Relaxed surfaces of Er2RhSi3 (Fddd)

Miller indices refer to the conventional cell with roughly a = 8.1 Å, b = 14.0 Å, c = 15.6 Å. A slab's termination, or an adsorbate's site, needn't be the most stable one. Unless it was free, the lattice is the bulk crystal's, which may come from another functional.

A (113) slab (24 Er, 12 Rh and 36 Si atoms), relaxed in r2SCAN+rVV10:
72
Lattice="8.0678 0 0 2.0195 13.1193 0 0 0 27.8858" pbc="T T F"
Er 8.144 3.167 7.885
Si 8.151 6.062 7.934
Si 4.131 6.302 8.439
Rh 6.158 5.021 8.62
Si 2.101 5.06 8.605
Er 1.931 8.1 8.714
Er 6.249 8.113 8.721
Si 2.044 11.139 8.929
Si 6.07 11.118 8.949
Si 4.06 10.095 9.522
Rh 8.103 10.107 9.577
Si 6.011 2.992 9.796
Er 8.072 13.019 9.823
Rh 1.946 3.022 9.856
Er 4.033 13.031 9.873
Si 3.998 2.038 10.467
Si 8.039 2.09 10.61
Rh 4.053 7.99 10.631
Er 8.032 5.136 10.808
Er 4.034 4.971 10.92
Si 8.087 8.227 10.997
Si 2.06 7.309 11.666
Si 6.034 7.314 11.666
Er 2.053 10.302 11.853
Er 6.033 10.312 11.867
Si 4.04 0.291 12.056
Si 8.061 0.266 12.073
Si 8.065 12.444 12.749
Rh 4.042 12.464 12.738
Er 2.026 2.387 12.855
Er 6.025 2.37 12.868
Si 2.02 5.447 13.09
Si 6.044 5.442 13.077
Rh 4.034 4.503 13.784
Si 8.066 4.486 13.769
Er 4.037 7.551 13.898
Er 8.066 7.528 13.988
Si 4.037 10.593 14.117
Rh 8.069 10.575 14.102
Si 2.016 9.631 14.796
Si 6.06 9.637 14.808
Er 2.01 12.692 15.031
Er 6.079 12.709 15.018
Si 4.039 2.634 15.137
Rh 8.061 2.614 15.148
Si 2.023 1.693 15.812
Si 6.044 1.668 15.83
Er 1.983 4.776 16.033
Er 6.07 4.767 16.018
Si 1.975 7.769 16.22
Si 6.069 7.765 16.22
Si 4.017 6.851 16.889
Er 8.069 10.108 16.966
Er 4.072 9.943 17.078
Rh 8.051 7.088 17.255
Si 4.065 12.989 17.276
Si 8.105 13.041 17.418
Er 8.071 2.048 18.013
Rh 2.09 12.056 18.03
Er 4.031 2.06 18.063
Si 6.093 12.087 18.09
Rh 4 4.972 18.309
Si 8.043 4.984 18.364
Si 6.034 3.96 18.936
Si 1.992 3.94 18.957
Er 2.105 6.979 19.172
Er 5.854 6.966 19.164
Si 1.934 10.019 19.281
Rh 5.946 10.057 19.266
Si 7.972 8.776 19.447
Si 3.952 9.016 19.952
Er 3.96 11.911 20.001

A (001) slab (16 Er, 8 Rh and 24 Si atoms), relaxed in r2SCAN+rVV10:
48
Lattice="8.0661 0 0 -4.0331 6.9874 0 0 0 31.0621" pbc="T T F"
Er -1.008 5.241 7.952
Er 3.025 5.241 7.955
Rh 1.004 4.197 9.508
Rh -3.021 6.284 9.508
Si 2.973 0.599 9.586
Si 7.109 0.6 9.591
Si -0.956 2.894 9.586
Si 2.973 2.894 9.591
Si 5.041 3.957 9.623
Si 1.009 6.524 9.623
Er 1.008 1.747 11.564
Er 5.041 1.747 11.608
Er -1.008 5.241 11.591
Er 3.025 5.241 11.595
Si 3.019 0.589 13.54
Si -1.003 2.905 13.54
Si 5.034 4.073 13.534
Si 1.015 6.408 13.534
Rh 7.061 0.585 13.562
Rh 3.022 2.909 13.562
Si 1.017 4.075 13.567
Si -3.034 6.406 13.567
Er 1.008 1.747 15.517
Er 5.041 1.747 15.522
Er -1.008 5.241 15.545
Er 3.025 5.241 15.54
Si 3.034 0.581 17.495
Si 7.051 0.579 17.528
Si -1.017 2.912 17.495
Si 3.032 2.914 17.528
Si 1.003 4.082 17.522
Rh 5.044 4.079 17.5
Si -3.019 6.399 17.522
Rh 1.006 6.402 17.5
Er 1.008 1.747 19.471
Er 5.041 1.747 19.467
Er -1.008 5.241 19.498
Er 3.025 5.241 19.454
Si 7.057 0.463 21.439
Si 3.025 3.031 21.439
Si 0.956 4.093 21.476
Si 5.093 4.094 21.471
Si -2.973 6.388 21.476
Si 0.957 6.387 21.471
Rh 3.021 0.704 21.555
Rh -1.004 2.79 21.555
Er 1.008 1.747 23.11
Er 5.041 1.747 23.107
